Relaxed structures from a DFT study of B on Se's site in Ge4Se3S (P-1)

They can include metastable forms and reference structures, such as a clean host or a free molecule. Learned potentials proposed many of the starting structures, and made any amorphous part.

A periodic cell (BGe32S8Se23, charge +1, atomic moments summing to 1.2 μB), relaxed in r2SCAN+rVV10:
64
Lattice="-11.7588 0.0165 -0.0215 3.5389 -2.9523 -10.8487 -3.7098 -11.5476 0.0072" pbc="T T T"
Ge -6.906 -7.743 -9.568
Ge -11.735 -13.384 -9.549
Ge -5.812 -13.408 -9.465
Ge -3.43 -10.544 -9.458
Ge -1.051 -7.636 -9.539
Ge 1.399 -4.743 -9.484
Ge -9.309 -10.583 -9.44
Ge -4.336 -4.786 -9.422
Se -6.882 -5.168 -9.325
Se -8.313 -13.807 -9.232
Se -2.456 -13.776 -9.215
Se -5.955 -10.89 -9.235
Se -0.073 -10.89 -9.194
Se -9.418 -8.042 -9.247
Se -3.561 -7.998 -9.239
Se -1.134 -5.099 -9.228
S -8.86 -10.914 -7.065
S -2.991 -10.884 -7.08
Se -6.523 -7.954 -7.06
S -9.875 -5.119 -7.125
S -4.013 -5.108 -7.051
Se -7.577 -2.217 -7.065
Se -0.625 -7.963 -7.041
Se -1.693 -2.174 -6.959
Ge -8.769 -13.337 -6.755
Ge -9.859 -7.538 -6.76
Ge -4 -7.537 -6.75
Ge -7.529 -4.726 -6.781
Ge -2.872 -13.279 -6.685
Ge -6.468 -10.51 -6.747
Ge -0.619 -10.509 -6.691
Ge -1.623 -4.724 -6.717
Ge -4.485 -9.63 -4.212
Ge -10.324 -9.786 -4.125
Ge -7.964 -6.982 -4.121
Ge -2.113 -6.712 -4.14
Ge -5.418 -3.955 -4.139
Ge -11.319 -3.922 -4.126
S -2.14 -9.136 -4.017
Ge -9.041 -1.189 -3.987
Ge -2.956 -1.172 -3.969
Se -11.33 -6.463 -3.871
Se -5.425 -6.516 -3.839
S -8.944 -3.565 -3.794
Se -10.254 -12.31 -3.737
Se -3.98 -12.116 -3.714
S -7.945 -9.389 -3.73
S -3.007 -3.554 -3.713
B -14.092 -12.075 -2.413
Ge -13.593 -10.006 -1.892
Se -11.062 -9.47 -1.68
Se -4.875 -9.337 -1.666
Se -5.94 -3.642 -1.651
Se -8.441 -6.48 -1.644
Se -2.494 -6.479 -1.616
Se -11.82 -3.66 -1.622
Se -3.505 -0.702 -1.547
Ge -7.404 -9.704 -1.361
Ge -10.997 -6.91 -1.361
Ge -8.487 -3.942 -1.411
Ge -5.012 -6.82 -1.325
Ge -2.586 -3.957 -1.321
Ge -6.02 -1.125 -1.248
Ge -11.509 -1.322 -0.795

A periodic cell (BGe32S8Se23, atomic moments summing to 0.7 μB), relaxed in r2SCAN+rVV10:
64
Lattice="-11.7588 0.0165 -0.0215 3.5389 -2.9523 -10.8487 -3.7098 -11.5476 0.0072" pbc="T T T"
Ge -5.146 -4.268 -10.833
Ge -5.879 -13.481 -9.519
Ge -11.79 -13.433 -9.541
Ge -9.321 -10.617 -9.482
Ge -6.909 -7.675 -9.545
Ge -1.095 -7.633 -9.47
Se -8.397 -13.805 -9.355
Ge -3.421 -10.512 -9.404
Se -7.056 -5.137 -9.383
Ge 1.306 -4.829 -9.426
Se -2.531 -13.84 -9.187
Se -5.946 -10.934 -9.223
Se -0.086 -10.922 -9.189
Se -9.416 -8.068 -9.23
Se -3.576 -7.978 -9.121
Se -1.223 -5.136 -9.109
S -8.865 -11.009 -7.081
S -9.842 -5.181 -7.08
S -2.987 -10.926 -7.036
Se -6.538 -7.997 -7.021
Se -0.609 -8.013 -6.981
Se -7.623 -2.25 -7.032
Se -1.799 -2.199 -7.001
S -4.083 -5.147 -6.866
Ge -7.458 -4.772 -6.847
Ge -5.116 -1.883 -6.821
Ge -2.955 -13.344 -6.681
Ge -6.496 -10.569 -6.739
Ge -12.353 -10.54 -6.697
Ge -9.828 -7.594 -6.737
Ge -4.025 -7.545 -6.593
Ge -1.731 -4.753 -6.585
Ge -5.19 -4.242 -4.649
Ge -4.344 -9.748 -4.177
Ge -10.293 -9.771 -4.085
Ge -7.918 -6.968 -4.089
Ge -2.012 -6.953 -4.096
Ge -11.328 -3.91 -4.089
Ge -3.163 -1.258 -4.109
Se -4.337 -12.328 -3.848
S -7.899 -9.382 -3.756
S -1.975 -9.377 -3.784
Se -5.377 -6.656 -3.814
Se -11.262 -6.466 -3.811
S -2.953 -3.666 -3.812
Se -10.343 -12.277 -3.702
Ge -9.205 -1.003 -3.7
S -8.999 -3.43 -3.645
Se -5.949 -3.655 -1.749
Se -10.843 -9.369 -1.615
Se -4.878 -9.44 -1.645
Se -8.355 -6.471 -1.591
Se -2.448 -6.502 -1.59
Se -11.883 -3.548 -1.593
Se -3.551 -0.759 -1.593
B -9.691 -0.488 -1.622
Ge -13.296 -9.927 -1.462
Ge -7.394 -9.757 -1.386
Ge -2.662 -3.964 -1.393
Ge 0.051 -1.092 -1.446
Ge -4.945 -6.905 -1.274
Ge -10.878 -6.831 -1.307
Ge -8.368 -3.921 -1.341
Ge -6.048 -1.245 -1.281

A periodic cell (BGe32S8Se23, charge -1), relaxed in r2SCAN+rVV10:
64
Lattice="-11.7588 0.0165 -0.0215 3.5389 -2.9523 -10.8487 -3.7098 -11.5476 0.0072" pbc="T T T"
Ge -5.13 -4.259 -10.834
Ge -11.778 -13.412 -9.558
Ge -6.917 -7.623 -9.557
Ge -5.889 -13.431 -9.54
Ge -9.309 -10.574 -9.497
Ge -1.103 -7.6 -9.481
Ge 1.296 -4.789 -9.451
Se -8.402 -13.752 -9.374
Ge -3.424 -10.472 -9.42
Se -7.08 -5.09 -9.404
Se -2.515 -13.803 -9.186
Se -5.947 -10.881 -9.233
Se -0.07 -10.899 -9.2
Se -9.417 -8.026 -9.241
Se -3.583 -7.949 -9.136
Se -1.237 -5.101 -9.137
S -8.847 -10.968 -7.1
S -9.847 -5.145 -7.096
Se -7.607 -2.213 -7.054
S -2.977 -10.89 -7.046
Se -0.609 -7.977 -6.993
Se -6.549 -7.942 -7.031
Se -1.818 -2.164 -7.027
S -4.112 -5.095 -6.931
Ge -7.446 -4.737 -6.857
Ge -6.484 -10.513 -6.752
Ge -5.09 -1.861 -6.836
Ge -2.974 -13.299 -6.666
Ge -12.348 -10.509 -6.703
Ge -9.83 -7.544 -6.747
Ge -4.042 -7.435 -6.598
Ge -1.804 -4.719 -6.618
Ge -5.367 -4.056 -4.298
Ge -4.356 -9.727 -4.166
Ge -10.261 -9.769 -4.117
Ge -7.921 -6.949 -4.099
Ge -2.022 -6.927 -4.136
Ge -11.292 -3.905 -4.134
Ge -3.162 -1.173 -4.087
Se -4.342 -12.285 -3.873
S -7.875 -9.362 -3.767
S -1.975 -9.341 -3.819
Se -5.394 -6.556 -3.781
Se -11.26 -6.464 -3.848
S -3.032 -3.589 -3.774
Ge -12.899 -12.525 -3.741
Se -10.326 -12.264 -3.703
S -8.972 -3.422 -3.654
Se -10.839 -9.345 -1.652
Se -5.948 -3.614 -1.686
Se -11.875 -3.529 -1.654
Se -4.85 -9.391 -1.631
Se -8.372 -6.48 -1.613
Se -2.45 -6.47 -1.613
Se -3.511 -0.704 -1.585
B -9.661 -0.489 -1.644
Ge -13.277 -9.93 -1.502
Ge -7.368 -9.715 -1.376
Ge -2.625 -3.926 -1.38
Ge 0.066 -1.062 -1.417
Ge -4.931 -6.87 -1.254
Ge -10.892 -6.816 -1.338
Ge -8.423 -3.915 -1.343
Ge -6.03 -1.146 -1.254

A periodic cell (BGe32S8Se23, charge -1, atomic moments summing to 1.3 μB), relaxed in r2SCAN+rVV10:
64
Lattice="-11.7588 0.0165 -0.0215 3.5389 -2.9523 -10.8487 -3.7098 -11.5476 0.0072" pbc="T T T"
Ge -5.104 -4.255 -10.843
Ge -6.934 -7.634 -9.561
Ge -11.783 -13.417 -9.538
Ge -5.877 -13.422 -9.519
Ge -9.316 -10.608 -9.494
Ge -1.098 -7.601 -9.472
Se -8.384 -13.727 -9.355
Ge -3.419 -10.468 -9.417
Se -7.083 -5.111 -9.38
Ge 1.322 -4.806 -9.434
Se -2.517 -13.818 -9.181
Se -5.941 -10.874 -9.236
Se -0.078 -10.906 -9.189
Se -9.436 -8.05 -9.242
Se -3.582 -7.945 -9.148
Se -1.213 -5.107 -9.136
S -8.85 -10.969 -7.089
S -9.857 -5.161 -7.085
S -2.99 -10.888 -7.044
Se -0.624 -7.988 -6.98
Se -6.548 -7.946 -7.03
Se -7.612 -2.227 -7.04
Se -1.798 -2.158 -7
S -4.089 -5.095 -6.946
Ge -7.453 -4.762 -6.856
Ge -6.488 -10.515 -6.752
Ge -9.84 -7.567 -6.752
Ge -5.094 -1.86 -6.83
Ge -2.965 -13.306 -6.676
Ge -12.362 -10.513 -6.696
Ge -4.036 -7.437 -6.614
Ge -1.785 -4.728 -6.61
Ge -5.332 -4.059 -4.328
Ge -4.34 -9.726 -4.176
Ge -10.277 -9.733 -4.102
Ge -7.913 -6.926 -4.12
Ge -2.023 -6.945 -4.126
Ge -11.324 -3.909 -4.097
Ge -3.149 -1.171 -4.111
Se -10.308 -12.261 -3.794
Se -4.333 -12.284 -3.832
S -1.982 -9.353 -3.776
S -7.875 -9.34 -3.786
Se -5.382 -6.557 -3.799
Se -11.264 -6.472 -3.841
S -3.008 -3.58 -3.779
S -8.97 -3.445 -3.72
Ge -9.182 -0.995 -3.637
Se -4.884 -9.383 -1.651
Se -5.946 -3.604 -1.712
Se -10.799 -9.362 -1.638
Se -2.454 -6.457 -1.617
Se -8.36 -6.441 -1.619
Se -11.841 -3.548 -1.614
Se -3.573 -0.686 -1.608
B -9.68 -0.473 -1.645
Ge -13.318 -9.907 -1.412
Ge -7.405 -9.687 -1.408
Ge -8.426 -3.895 -1.413
Ge -2.601 -3.924 -1.379
Ge -6.067 -1.129 -1.368
Ge 0.045 -1.022 -1.383
Ge -4.941 -6.858 -1.276
Ge -10.88 -6.838 -1.336

A periodic cell (BGe32S8Se23, atomic moments summing to 0.7 μB), relaxed in r2SCAN+rVV10:
64
Lattice="-11.7588 0.0165 -0.0215 3.5389 -2.9523 -10.8487 -3.7098 -11.5476 0.0072" pbc="T T T"
Ge -5.134 -4.226 -10.824
Ge -6.909 -7.635 -9.555
Ge -11.785 -13.406 -9.53
Ge -5.881 -13.429 -9.524
Ge -9.318 -10.581 -9.483
Ge -1.09 -7.606 -9.465
Se -8.401 -13.749 -9.379
Ge -3.419 -10.475 -9.418
Se -7.053 -5.093 -9.4
Ge 1.309 -4.795 -9.437
Se -2.527 -13.805 -9.193
Se -5.947 -10.888 -9.245
Se -0.082 -10.894 -9.189
Se -9.416 -8.03 -9.246
Se -3.571 -7.952 -9.142
Se -1.213 -5.106 -9.135
S -8.852 -10.974 -7.089
S -9.834 -5.15 -7.096
S -2.986 -10.889 -7.046
Se -0.616 -7.98 -6.979
Se -6.548 -7.95 -7.034
Se -7.614 -2.222 -7.028
Se -1.811 -2.158 -7.014
S -4.102 -5.093 -6.949
Ge -7.435 -4.75 -6.85
Ge -6.486 -10.523 -6.758
Ge -9.828 -7.556 -6.753
Ge -5.097 -1.865 -6.832
Ge -2.968 -13.305 -6.692
Ge -12.355 -10.51 -6.697
Ge -4.04 -7.437 -6.611
Ge -1.798 -4.723 -6.611
Ge -5.344 -4.067 -4.33
Ge -4.347 -9.726 -4.19
Ge -10.273 -9.744 -4.109
Ge -7.924 -6.926 -4.104
Ge -2.02 -6.927 -4.133
Ge -11.309 -3.898 -4.129
Ge -3.167 -1.198 -4.104
Se -4.338 -12.297 -3.848
S -1.976 -9.351 -3.803
S -7.885 -9.341 -3.767
Se -5.393 -6.562 -3.79
Se -11.261 -6.453 -3.843
S -3.016 -3.605 -3.774
Ge -12.907 -12.526 -3.71
Se -10.329 -12.252 -3.712
S -8.976 -3.415 -3.674
Se -4.868 -9.4 -1.661
Se -5.941 -3.618 -1.709
Se -10.84 -9.344 -1.638
Se -2.451 -6.475 -1.608
Se -8.366 -6.438 -1.606
Se -11.863 -3.532 -1.627
Se -3.545 -0.703 -1.597
B -9.674 -0.469 -1.637
Ge -13.289 -9.905 -1.487
Ge -7.385 -9.701 -1.391
Ge -8.409 -3.895 -1.361
Ge -2.63 -3.94 -1.371
Ge 0.072 -1.079 -1.44
Ge -4.94 -6.876 -1.266
Ge -10.892 -6.807 -1.332
Ge -6.039 -1.164 -1.285

A periodic cell (BGe72S18Se53, charge -3), relaxed in r2SCAN+rVV10:
144
Lattice="7.2487 8.5952 -10.8559 7.1351 8.7137 10.8612 10.3895 -8.62 10.8881" pbc="T T T"
S 5.49 6.377 -7.097
Se 7.809 9.314 -7.049
Ge 7.871 6.765 -6.767
Ge 10.332 9.722 -6.767
Ge 9.989 7.602 -4.167
Ge 7.51 4.638 -4.129
Ge 12.297 10.42 -4.125
Se 10.049 5.042 -3.888
S 12.374 7.984 -3.833
Se 4.675 2.159 -1.672
Se 10.549 2.158 -1.67
Se 12.979 5.061 -1.674
Se 9.443 7.963 -1.695
Se 7.098 5.052 -1.639
Se 11.892 10.852 -1.634
Ge 2.152 1.837 -1.467
Ge 8.012 1.83 -1.473
Ge 13.93 1.815 -1.459
Ge 6.917 7.647 -1.516
Ge 12.832 7.61 -1.469
Ge 9.335 10.495 -1.469
Ge 11.73 13.399 -1.479
Ge 4.581 4.708 -1.4
Ge 10.464 4.69 -1.39
Ge 11.911 1.039 1.333
Ge 17.78 1.034 1.347
Ge 6.052 1.054 1.319
Ge 16.707 6.809 1.329
Ge 10.791 6.853 1.321
Ge 15.615 12.571 1.316
Ge 14.359 3.895 1.428
Ge 8.479 3.961 1.394
Ge 13.213 9.658 1.392
Se 3.536 0.671 1.593
Se 9.414 0.66 1.591
Se 5.952 3.589 1.604
Se 11.835 3.58 1.613
Se 14.191 6.437 1.603
Se 8.3 6.489 1.616
Se 16.634 9.332 1.59
Se 10.701 9.365 1.625
Se 13.102 12.214 1.598
Se 15.55 15.114 1.604
Se 15.285 0.677 1.67
Se 17.69 3.558 1.661
S 4.144 -2.255 3.748
S 10.001 -2.24 3.769
Se 6.461 0.689 3.811
Se 12.312 0.713 3.836
S 8.912 3.544 3.763
S 3.025 3.55 3.756
S 14.767 3.56 3.806
Se 11.226 6.483 3.824
Se 17.101 6.476 3.834
S 7.825 9.328 3.779
S 13.709 9.307 3.762
Se 16.047 12.235 3.809
Ge 6.537 -1.869 4.052
Ge 12.366 -1.846 4.116
Ge 9 1.111 4.063
Ge 11.287 3.93 4.102
Ge 5.41 3.977 4.08
Ge 13.753 6.892 4.099
Ge 7.88 7.012 4.132
Ge 10.105 9.689 4.143
Ge 16.104 9.667 4.064
Ge 12.633 12.659 4.081
Ge 14.835 1.148 4.223
Ge 17.146 3.918 4.19
Ge 6.173 -3.997 6.694
Ge 12.067 -4.009 6.696
Ge 8.657 -1.013 6.692
Ge 14.536 -1.014 6.747
Ge 10.977 1.804 6.708
Ge 13.464 4.729 6.67
Ge 19.316 4.729 6.732
Ge 7.547 4.773 6.688
Ge 15.742 7.522 6.717
Ge 9.884 7.557 6.679
Ge 12.332 10.528 6.69
Ge 18.224 10.502 6.705
Se 8.699 -3.576 6.963
Se 14.587 -3.603 6.977
S 11.033 -0.631 7.033
Se 7.581 2.216 6.966
Se 13.486 2.189 6.963
Se 19.296 2.193 6.974
S 9.938 5.136 7.019
S 15.813 5.127 7.041
S 21.733 5.117 7.028
Se 12.406 7.97 6.969
Se 18.28 7.955 6.991
S 14.72 10.925 7.02
S 20.614 10.89 7.031
S 16.882 -0.576 7.066
Ge 16.672 1.939 7.206
Se 9.199 -6.452 9.158
Se 11.619 -3.548 9.189
Se 8.106 -0.662 9.179
Se 14.021 -0.692 9.205
Se 10.521 2.234 9.193
B 16.234 2.362 9.21
Se 7.026 5.115 9.188
Se 12.915 5.085 9.177
Se 18.82 5.052 9.195
Se 9.442 8.01 9.183
Se 15.321 8.009 9.199
Se 21.207 7.987 9.207
Ge 11.519 -0.985 9.403
Ge 10.395 4.77 9.39
Ge 9.111 -3.925 9.463
Ge 8.013 1.884 9.466
Ge 14.174 1.945 9.499
Ge 16.236 4.47 9.452
Ge 6.935 7.645 9.483
Ge 12.826 7.613 9.473
Ge 18.688 7.556 9.488
Ge 17.273 1.507 10.804
Ge 14.282 3.955 12.117
Ge 15.317 -1.734 12.165
Ge 11.987 1.03 12.216
Ge 20.08 3.989 12.174
Ge 10.827 6.841 12.247
Ge 16.746 6.762 12.215
Ge 12.954 -4.714 12.278
Ge 22.577 6.865 12.287
Se 15.107 0.753 12.373
Se 11.772 3.584 12.426
Se 17.588 3.76 12.358
Se 14.202 6.492 12.433
Se 12.802 -2.185 12.464
Se 20.068 6.537 12.487
S 12.339 0.698 14.629
Se 14.683 3.621 14.638
Se 15.727 -2.095 14.679
Se 20.496 3.651 14.689
Ge 17.215 3.998 14.846
Ge 14.774 1.069 14.861
Ge 11.335 4.025 14.91
Ge 12.385 -1.71 14.961
Ge 16.907 1.878 17.493
Ge 14.404 -1.061 17.563
Se 16.929 -0.655 17.864
S 19.27 2.282 17.906

A periodic cell (BGe72S18Se53, charge -1), relaxed in r2SCAN+rVV10:
144
Lattice="7.2487 8.5952 -10.8559 7.1351 8.7137 10.8612 10.3895 -8.62 10.8881" pbc="T T T"
S 5.497 6.399 -7.071
Ge 7.883 6.784 -6.748
Ge 7.55 4.635 -4.116
Ge 10.012 7.611 -4.13
Ge 12.331 10.409 -4.1
Se 10.077 5.053 -3.858
S 12.399 7.982 -3.802
Se 4.7 2.171 -1.652
Se 10.577 2.167 -1.657
Se 7.134 5.056 -1.619
Se 13.011 5.059 -1.645
Se 9.494 7.944 -1.626
Se 11.946 10.836 -1.604
Ge 8.047 1.836 -1.44
Ge 13.945 1.83 -1.443
Ge 2.169 1.854 -1.44
Ge 4.624 4.697 -1.354
Ge 10.498 4.694 -1.354
Ge 6.989 7.623 -1.372
Ge 12.853 7.605 -1.431
Ge 11.781 13.384 -1.429
Ge 9.413 10.45 -1.288
Ge 6.061 1.085 1.344
Ge 15.615 12.592 1.349
Ge 17.818 1.041 1.372
Ge 11.93 1.05 1.351
Ge 14.379 3.904 1.436
Ge 8.493 3.979 1.421
Ge 16.727 6.821 1.353
Ge 10.82 6.853 1.351
Ge 13.227 9.677 1.422
Se 3.546 0.701 1.615
Se 9.419 0.698 1.63
Se 15.305 0.679 1.637
Se 5.961 3.622 1.627
Se 11.853 3.584 1.632
Se 17.728 3.578 1.641
Se 14.219 6.447 1.624
Se 16.62 9.355 1.632
Se 13.101 12.232 1.63
Se 15.553 15.133 1.628
Se 8.327 6.503 1.659
Se 10.719 9.366 1.669
S 10.029 -2.282 3.745
S 4.131 -2.21 3.785
Se 6.457 0.732 3.845
Se 12.348 0.693 3.843
S 14.812 3.547 3.805
S 3.041 3.572 3.789
S 8.93 3.569 3.793
Se 17.154 6.49 3.847
S 7.842 9.344 3.804
S 13.715 9.32 3.795
Se 16.034 12.261 3.848
Se 18.212 0.719 3.877
Se 11.259 6.488 3.853
Ge 12.398 -1.876 4.103
Ge 6.523 -1.825 4.097
Ge 3.103 1.146 4.101
Ge 8.994 1.147 4.108
Ge 14.881 1.12 4.148
Ge 11.315 3.938 4.12
Ge 17.2 3.925 4.146
Ge 5.427 3.998 4.111
Ge 13.781 6.9 4.116
Ge 16.095 9.698 4.113
Ge 12.646 12.68 4.115
Ge 7.902 7.03 4.178
Ge 10.114 9.701 4.191
Ge 6.193 -3.985 6.717
Ge 12.08 -3.974 6.737
Ge 8.644 -1.007 6.712
Ge 14.564 -0.986 6.745
Ge 10.966 1.809 6.727
Ge 19.308 4.721 6.748
Ge 7.571 4.773 6.706
Ge 13.475 4.755 6.698
Ge 9.899 7.573 6.709
Ge 15.771 7.56 6.73
Ge 12.363 10.541 6.708
Ge 18.254 10.534 6.715
Ge 21.64 7.537 6.753
Se 8.719 -3.565 6.976
Se 14.605 -3.556 7.03
S 11.025 -0.613 7.043
Se 7.621 2.214 6.996
Se 13.507 2.2 6.978
S 9.957 5.152 7.046
Se 12.426 7.99 6.998
Se 18.297 7.984 6.996
S 14.754 10.918 7.046
S 20.643 10.901 7.043
Ge 16.648 1.982 7.143
Se 19.238 2.208 7.143
S 15.847 5.137 7.053
S 21.703 5.113 7.087
S 16.879 -0.485 7.205
Se 9.216 -6.44 9.181
Se 11.633 -3.505 9.221
Se 8.121 -0.653 9.207
Se 13.977 -0.628 9.215
Se 10.551 2.246 9.218
Se 7.05 5.124 9.212
Se 12.94 5.096 9.192
Se 18.756 5.114 9.223
Se 9.457 8.028 9.211
Se 15.348 8.004 9.224
Se 21.192 7.989 9.239
B 16.196 2.423 9.272
Ge 11.446 -0.951 9.418
Ge 14.167 1.858 9.422
Ge 16.317 4.536 9.385
Ge 10.413 4.789 9.415
Ge 9.12 -3.912 9.481
Ge 8.035 1.889 9.502
Ge 12.842 7.628 9.497
Ge 6.952 7.659 9.511
Ge 18.66 7.65 9.504
Ge 17.188 1.61 10.91
Ge 14.26 4.007 12.148
Ge 15.404 -1.766 12.191
Ge 11.907 1.088 12.216
Ge 20.14 3.948 12.2
Ge 16.714 6.858 12.228
Ge 13.005 -4.701 12.298
Se 15.22 0.771 12.323
Se 17.617 3.693 12.339
Ge 10.831 6.868 12.277
Ge 22.599 6.851 12.301
Se 12.878 -2.158 12.458
Se 11.748 3.637 12.463
Se 14.179 6.541 12.47
Se 20.079 6.496 12.479
S 12.428 0.712 14.592
Se 15.752 -2.068 14.707
Se 14.693 3.641 14.656
Se 20.505 3.655 14.714
Ge 12.452 -1.699 14.945
Ge 14.836 1.1 14.87
Ge 17.218 3.978 14.883
Ge 11.321 4.071 14.957
Ge 16.926 1.883 17.527
Se 16.925 -0.654 17.898
S 19.289 2.313 17.938

A periodic cell (BGe72S18Se53, charge +1), relaxed in r2SCAN+rVV10:
144
Lattice="7.2487 8.5952 -10.8559 7.1351 8.7137 10.8612 10.3895 -8.62 10.8881" pbc="T T T"
S 5.517 6.389 -7.022
Se 7.876 9.291 -6.994
Ge 7.918 6.746 -6.723
Ge 7.561 4.624 -4.094
Ge 13.44 4.578 -4.093
Ge 10.072 7.542 -4.12
Se 10.096 4.997 -3.826
S 12.463 7.916 -3.778
Se 10.582 2.12 -1.598
Se 4.686 2.164 -1.618
Se 13.014 5.024 -1.6
Se 7.127 5.064 -1.588
Se 9.542 7.873 -1.616
Se 11.905 10.811 -1.623
Ge 2.152 1.835 -1.413
Ge 8.049 1.834 -1.378
Ge 13.894 1.77 -1.397
Ge 7.02 7.583 -1.371
Ge 12.871 7.571 -1.396
Ge 11.686 13.358 -1.429
Ge 4.607 4.686 -1.315
Ge 10.503 4.653 -1.318
Ge 9.427 10.389 -1.259
Ge 6.084 1.035 1.385
Ge 11.978 1.03 1.436
Ge 17.82 1.034 1.41
Ge 14.363 3.904 1.438
Ge 10.86 6.817 1.373
Ge 16.735 6.802 1.369
Ge 13.296 9.711 1.442
Ge 15.637 12.597 1.366
Ge 8.488 3.892 1.457
Se 14.22 6.454 1.642
Se 16.649 9.343 1.644
Se 13.123 12.248 1.647
Se 9.466 0.646 1.693
Se 3.576 0.67 1.653
Se 5.963 3.565 1.671
Se 11.841 3.568 1.654
Se 17.719 3.563 1.725
Se 8.344 6.443 1.652
Se 10.771 9.358 1.656
Se 15.563 15.125 1.652
Se 15.326 0.68 1.785
S 10.033 -2.268 3.83
S 4.143 -2.223 3.833
S 3.044 3.538 3.831
S 8.932 3.54 3.827
S 14.766 3.598 3.825
Se 5.376 6.488 3.843
S 7.862 9.311 3.823
S 13.725 9.344 3.808
Se 6.5 0.697 3.895
Se 11.253 6.493 3.872
Se 17.142 6.488 3.871
Se 10.17 12.265 3.865
Se 16.047 12.254 3.87
Se 12.372 0.72 3.96
Ge 6.535 -1.868 4.148
Ge 3.137 1.113 4.135
Ge 11.327 3.934 4.141
Ge 7.909 6.883 4.145
Ge 13.778 6.922 4.127
Ge 16.112 9.707 4.144
Ge 12.703 12.674 4.144
Ge 12.416 -1.867 4.168
Ge 9.022 1.124 4.171
Ge 5.428 3.93 4.161
Ge 17.148 3.945 4.207
Ge 10.247 9.712 4.155
Ge 18.574 12.657 4.158
Ge 14.872 1.216 4.28
Ge 5.148 1.737 6.735
Ge 13.334 4.885 6.705
Ge 12.053 -4.003 6.778
Ge 8.673 -1.032 6.765
Ge 14.562 -1.049 6.758
Ge 7.531 4.746 6.764
Ge 19.227 4.699 6.758
Ge 21.59 7.518 6.807
Ge 9.858 7.564 6.771
Ge 15.688 7.749 6.765
Ge 18.246 10.504 6.773
Ge 12.356 10.553 6.757
Ge 11.104 1.759 6.923
S 15.675 5.345 6.933
Se 8.718 -3.593 7.029
Ge 16.839 1.679 6.975
Se 12.392 8 7.041
Se 18.25 7.951 7.025
Se 14.591 -3.589 7.057
S 16.943 -0.685 7.137
S 11.08 -0.634 7.149
Se 19.276 2.142 7.121
Se 7.667 2.191 7.058
S 9.907 5.135 7.092
S 21.624 5.085 7.094
S 14.741 10.93 7.106
S 20.635 10.86 7.089
Se 13.804 2.418 7.183
B 15.512 2.472 8.44
Ge 15.992 4.467 9.098
Se 18.526 4.953 9.195
Se 6.961 5.094 9.246
Se 12.873 5.155 9.232
Se 9.183 -6.482 9.27
Se 11.62 -3.561 9.275
Se 14.01 -0.778 9.267
Se 8.152 -0.691 9.252
Se 10.592 2.24 9.338
Se 21.131 7.922 9.29
Se 9.425 8.002 9.258
Se 15.314 8.02 9.265
Ge 9.1 -3.941 9.537
Ge 11.47 -1.028 9.523
Ge 10.36 4.806 9.46
Ge 18.567 7.526 9.52
Ge 6.899 7.633 9.522
Ge 12.791 7.674 9.549
Ge 8.069 1.841 9.574
Ge 14.399 1.541 9.997
Ge 15.394 -1.918 12.223
Ge 14.245 4.002 12.152
Ge 20.175 3.991 12.248
Ge 12.988 -4.733 12.347
Ge 17.945 1.037 12.338
Ge 11.919 1.106 12.276
Ge 10.845 6.843 12.319
Ge 16.736 6.815 12.319
Se 15.401 0.669 12.414
Ge 22.6 6.864 12.368
Se 12.872 -2.184 12.517
Se 11.744 3.64 12.51
Se 17.665 3.567 12.479
Se 14.194 6.521 12.512
Se 20.067 6.523 12.541
S 12.386 0.714 14.648
Se 14.688 3.62 14.662
Ge 12.428 -1.715 15.001
Ge 14.737 1.1 14.958
Ge 17.221 4.014 14.977
Ge 16.848 1.897 17.645
Se 16.887 -0.662 17.91
S 19.238 2.286 17.962
